Relaxed point defects in Al4Si2C5 (P21/c)

Each is one defect in a periodic cell, named by the atoms that it adds and removes. Nearby atoms may have rearranged, and its site needn't be the most stable one. Unless it was free, the lattice is the bulk crystal's, which may come from another functional.

Ge in place of one Si atom (Al64C80GeSi31), relaxed in r2SCAN:
176
Lattice="1.507 6.4884 -11.0496 1.507 -6.4884 -11.0496 -13.5251 0 -0.0031" pbc="T T T"
Al -7.31 -0.748 -20.224
C -5.197 -0.744 -19.892
Si -3.277 -0.878 -19.702
Al -9.92 0.846 -19.693
C -8.035 0.891 -19.435
C -0.231 -0.897 -19.328
Al 1.653 -0.849 -19.004
Si -4.948 0.875 -18.98
C -3.037 0.742 -18.794
Al -0.937 0.737 -18.474
C 2.396 0.809 -17.955
Ge -7.688 0.913 -17.53
Al -7.688 -2.522 -17.44
C -5.692 0.922 -17.29
C -5.573 -2.509 -17.131
Si -3.655 -2.371 -16.938
Al -10.152 -0.79 -16.876
Al -10.302 2.411 -16.904
Al -3.065 0.748 -16.825
C -0.611 -2.349 -16.565
C -8.213 -0.78 -16.648
C -0.818 0.718 -16.471
C -8.431 2.423 -16.548
Al -5.922 -0.76 -16.318
Al 1.132 0.77 -16.266
Al 1.272 -2.402 -16.238
Si -5.327 2.371 -16.205
C -3.415 2.51 -16.017
C -3.234 -0.938 -15.842
Al -1.312 2.507 -15.709
Si -1.33 -0.901 -15.63
C 2.014 -4.053 -15.192
C -11.402 -0.81 -15.194
C 2.003 2.437 -15.189
Si -8.054 -4.146 -14.759
Al -8.067 -0.745 -14.666
Si -8.058 2.356 -14.741
C -6.146 -4.183 -14.547
C -6.149 2.305 -14.545
C -5.952 -0.744 -14.359
Si -4.033 -0.876 -14.172
Al -3.431 -3.99 -14.058
Al -10.515 -2.473 -14.119
Al -10.66 0.846 -14.148
Al -3.424 2.499 -14.055
Al -10.515 4.016 -14.118
C -8.565 -2.53 -13.914
C -8.565 3.97 -13.905
C -0.988 -0.896 -13.803
C -8.773 0.897 -13.822
C -1.191 -3.963 -13.705
C -1.191 2.525 -13.704
Al -6.322 -2.502 -13.565
Al -6.322 3.991 -13.564
Al 0.76 -4.016 -13.505
Al 0.898 -0.847 -13.479
Al 0.758 2.472 -13.503
Si -5.72 0.876 -13.449
C -3.802 0.744 -13.26
C -3.609 -2.306 -13.079
C -3.608 4.183 -13.08
Si -1.703 -2.343 -12.866
Al -1.689 0.737 -12.946
Si -1.702 4.146 -12.866
C -11.772 -2.435 -12.435
C 1.636 0.808 -12.428
C -11.771 4.051 -12.433
Si -8.429 -5.586 -12.001
Si -8.43 0.901 -11.996
Al -8.443 -2.503 -11.919
Al -8.442 3.981 -11.912
C -6.523 -5.55 -11.784
C -6.524 0.937 -11.782
C -6.33 -2.503 -11.601
C -6.328 3.985 -11.601
Al -11.035 -4.089 -11.388
Si -4.412 -2.368 -11.413
Al -10.893 -0.772 -11.359
Al -11.033 2.396 -11.385
Si -4.411 4.119 -11.413
Al -10.892 5.714 -11.36
Al -3.808 -5.743 -11.297
Al -3.808 0.746 -11.296
C -8.942 -0.717 -11.156
C -8.939 5.767 -11.168
C -9.147 -4.132 -11.076
C -9.148 2.347 -11.059
C -1.363 -2.347 -11.04
C -1.363 4.139 -11.04
C -1.571 -5.771 -10.946
C -1.569 0.718 -10.944
Al 0.378 -5.717 -10.75
Al -6.7 -0.746 -10.804
Al -6.695 5.744 -10.807
Si -6.095 -4.121 -10.688
Al 0.522 -2.396 -10.717
Al 0.382 0.772 -10.742
Si -6.096 2.367 -10.687
Al 0.522 4.09 -10.716
C -4.178 -3.986 -10.499
C -4.178 2.502 -10.498
C -3.987 -0.937 -10.318
C -3.985 5.55 -10.32
Al -2.065 -3.981 -10.186
Al -2.065 2.506 -10.185
Si -2.081 -0.901 -10.104
Si -2.08 5.586 -10.105
C 1.252 -4.05 -9.672
C -12.148 -0.808 -9.672
C 1.26 2.435 -9.667
C -12.155 5.677 -9.677
Si -8.805 -4.14 -9.258
Al -8.82 -0.739 -9.153
Si -8.806 2.342 -9.234
C -6.9 -4.183 -9.021
C -6.9 2.304 -9.021
C -6.708 -0.744 -8.84
Si -4.789 -0.876 -8.651
Al -11.273 -2.473 -8.598
Al -11.41 0.846 -8.623
Al -11.271 4.016 -8.597
Al -4.178 -3.989 -8.536
Al -4.184 2.497 -8.535
C -9.32 -2.529 -8.396
C -9.318 3.963 -8.397
C -1.74 -0.895 -8.279
C -9.524 0.895 -8.298
C -1.945 -3.963 -8.182
C -1.946 2.524 -8.181
Al 0.002 -4.012 -7.983
Al -7.076 -2.501 -8.041
Al 0.145 -0.845 -7.955
Al 0.004 2.472 -7.98
Al -7.075 3.99 -8.043
Si -6.473 0.875 -7.925
C -4.556 0.742 -7.736
C -4.363 -2.306 -7.556
C -4.361 4.181 -7.556
Al -2.443 0.738 -7.423
Si -2.457 -2.342 -7.342
Si -2.456 4.145 -7.342
C -12.533 -2.432 -6.913
C 0.883 0.808 -6.906
C -12.531 4.049 -6.911
Si -9.182 0.901 -6.471
Al -9.199 -2.486 -6.391
C -7.276 0.935 -6.259
C -7.083 -2.504 -6.077
Si -5.162 -2.365 -5.887
Al -11.787 2.396 -5.862
Al -11.646 -0.772 -5.835
Al -4.56 0.746 -5.772
C -9.695 -0.71 -5.631
C -2.118 -2.347 -5.515
C -9.902 2.342 -5.536
C -2.321 0.719 -5.419
Al -7.452 -0.745 -5.278
Al -0.236 -2.391 -5.188
Al -0.37 0.772 -5.219
Si -6.848 2.365 -5.164
C -4.931 2.501 -4.972
C -4.74 -0.934 -4.792
Al -2.82 2.506 -4.659
Si -2.834 -0.9 -4.579
C -12.9 -0.809 -4.147
Al -9.574 -0.737 -3.627
C -7.46 -0.743 -3.314
Si -5.542 -0.876 -3.125
Al -12.164 0.846 -3.099
C -2.491 -0.896 -2.753
C -10.278 0.896 -2.776
Al -0.605 -0.848 -2.428
Si -7.227 0.877 -2.402
C -5.31 0.743 -2.211
Al -3.198 0.737 -1.899
C 0.13 0.808 -1.38

Ge in place of one Si atom (Al64C80GeSi31, charge +1, atomic moments summing to 0.6 μB), relaxed in r2SCAN:
176
Lattice="1.507 6.4884 -11.0496 1.507 -6.4884 -11.0496 -13.5251 0 -0.0031" pbc="T T T"
Al -7.308 -0.75 -20.22
C -5.193 -0.743 -19.887
Si -3.271 -0.875 -19.7
Al -9.916 0.843 -19.687
C -8.027 0.89 -19.427
C -0.227 -0.896 -19.326
Al 1.66 -0.848 -19.003
Si -4.945 0.873 -18.975
C -3.032 0.743 -18.79
Al -0.928 0.739 -18.473
C 2.402 0.808 -17.95
Ge -7.686 0.909 -17.523
Al -7.684 -2.519 -17.434
C -5.686 0.924 -17.285
C -5.568 -2.51 -17.126
Si -3.649 -2.372 -16.937
Al -10.153 -0.793 -16.87
Al -10.298 2.409 -16.898
Al -3.052 0.754 -16.822
C -0.611 -2.347 -16.563
C -8.214 -0.78 -16.645
C -0.814 0.722 -16.469
C -8.424 2.419 -16.542
Al -5.899 -0.761 -16.311
Al 1.139 0.772 -16.262
Al 1.275 -2.402 -16.234
Si -5.323 2.372 -16.197
C -3.413 2.512 -16.012
C -3.236 -0.935 -15.841
Al -1.305 2.51 -15.705
Si -1.324 -0.897 -15.63
C 2.017 -4.054 -15.188
C -11.4 -0.811 -15.189
C 2.008 2.437 -15.184
Si -8.05 -4.146 -14.754
Al -8.063 -0.746 -14.665
Si -8.054 2.355 -14.735
C -6.142 -4.184 -14.542
C -6.144 2.305 -14.539
C -5.949 -0.744 -14.354
Si -4.027 -0.873 -14.166
Al -3.426 -3.989 -14.053
Al -10.514 -2.474 -14.115
Al -10.658 0.844 -14.143
Al -10.512 4.016 -14.113
Al -3.417 2.501 -14.049
C -8.559 -2.53 -13.91
C -8.559 3.969 -13.901
C -0.988 -0.895 -13.803
C -8.767 0.896 -13.818
C -1.188 -3.963 -13.703
C -1.188 2.526 -13.701
Al -6.318 -2.504 -13.561
Al -6.317 3.991 -13.559
Al 0.765 -4.015 -13.501
Al 0.902 -0.846 -13.476
Al 0.764 2.474 -13.498
Si -5.718 0.875 -13.441
C -3.799 0.745 -13.255
C -3.606 -2.306 -13.076
C -3.605 4.184 -13.076
Si -1.698 -2.343 -12.866
Al -1.682 0.74 -12.943
Si -1.697 4.147 -12.864
C -11.769 -2.435 -12.43
C 1.639 0.807 -12.424
C -11.767 4.051 -12.429
Si -8.426 -5.587 -11.996
Si -8.428 0.899 -11.99
Al -8.44 -2.503 -11.914
Al -8.44 3.979 -11.907
C -6.518 -5.55 -11.779
C -6.52 0.937 -11.776
C -6.325 -2.503 -11.597
C -6.323 3.984 -11.597
Al -11.031 -4.091 -11.383
Si -4.407 -2.366 -11.409
Al -10.891 -0.774 -11.355
Al -11.031 2.395 -11.38
Si -4.406 4.121 -11.41
Al -10.889 5.713 -11.356
Al -3.799 -5.74 -11.294
Al -3.8 0.748 -11.291
C -8.937 -0.719 -11.151
C -8.934 5.766 -11.165
C -9.141 -4.134 -11.071
C -9.142 2.345 -11.054
C -1.361 -2.346 -11.039
C -1.36 4.14 -11.038
C -1.565 -5.769 -10.943
C -1.565 0.72 -10.941
Al -6.699 -0.748 -10.798
Al -6.693 5.742 -10.803
Al 0.385 -5.716 -10.746
Si -6.09 -4.123 -10.683
Al 0.527 -2.394 -10.713
Al 0.387 0.773 -10.738
Si -6.091 2.366 -10.681
Al 0.528 4.091 -10.713
C -4.174 -3.984 -10.495
C -4.175 2.503 -10.494
C -3.982 -0.936 -10.315
C -3.981 5.551 -10.317
Al -2.058 -3.98 -10.184
Al -2.059 2.508 -10.182
Si -2.074 -0.899 -10.102
Si -2.073 5.589 -10.103
C 1.258 -4.05 -9.669
C -12.143 -0.807 -9.668
C 1.264 2.434 -9.664
C -12.15 5.676 -9.673
Si -8.8 -4.139 -9.249
Si -8.803 2.342 -9.227
Al -8.819 -0.741 -9.147
C -6.894 -4.184 -9.016
C -6.895 2.304 -9.015
C -6.703 -0.745 -8.834
Al -11.268 -2.473 -8.593
Si -4.783 -0.873 -8.648
Al -11.407 0.845 -8.618
Al -11.267 4.014 -8.592
Al -4.17 -3.986 -8.532
Al -4.178 2.497 -8.531
C -9.313 -2.53 -8.39
C -9.312 3.962 -8.391
C -1.737 -0.895 -8.276
C -9.518 0.894 -8.294
C -1.94 -3.962 -8.179
C -1.942 2.526 -8.179
Al 0.011 -4.011 -7.979
Al -7.071 -2.502 -8.037
Al 0.151 -0.844 -7.953
Al 0.011 2.473 -7.977
Al -7.07 3.988 -8.039
Si -6.47 0.873 -7.92
C -4.551 0.743 -7.731
C -4.359 -2.305 -7.552
C -4.359 4.182 -7.554
Al -2.436 0.739 -7.42
Si -2.451 -2.341 -7.341
Si -2.451 4.146 -7.342
C -12.527 -2.432 -6.908
C 0.888 0.808 -6.902
C -12.528 4.048 -6.906
Si -9.179 0.9 -6.466
Al -9.194 -2.489 -6.385
C -7.271 0.936 -6.254
C -7.078 -2.504 -6.072
Si -5.157 -2.362 -5.884
Al -11.784 2.395 -5.856
Al -11.642 -0.772 -5.83
Al -4.552 0.748 -5.769
C -9.689 -0.712 -5.627
C -2.115 -2.346 -5.513
C -9.896 2.342 -5.532
C -2.316 0.721 -5.416
Al -7.449 -0.746 -5.271
Al -0.229 -2.389 -5.185
Al -0.363 0.773 -5.216
Si -6.844 2.362 -5.157
C -4.928 2.502 -4.968
C -4.736 -0.933 -4.789
Al -2.814 2.507 -4.656
Si -2.828 -0.897 -4.577
C -12.896 -0.808 -4.143
Al -9.571 -0.739 -3.623
C -7.456 -0.743 -3.309
Si -5.536 -0.874 -3.122
Al -12.161 0.845 -3.094
C -2.488 -0.895 -2.751
C -10.273 0.895 -2.772
Al -0.6 -0.847 -2.425
Si -7.223 0.874 -2.396
C -5.305 0.744 -2.208
Al -3.191 0.738 -1.896
C 0.134 0.808 -1.377
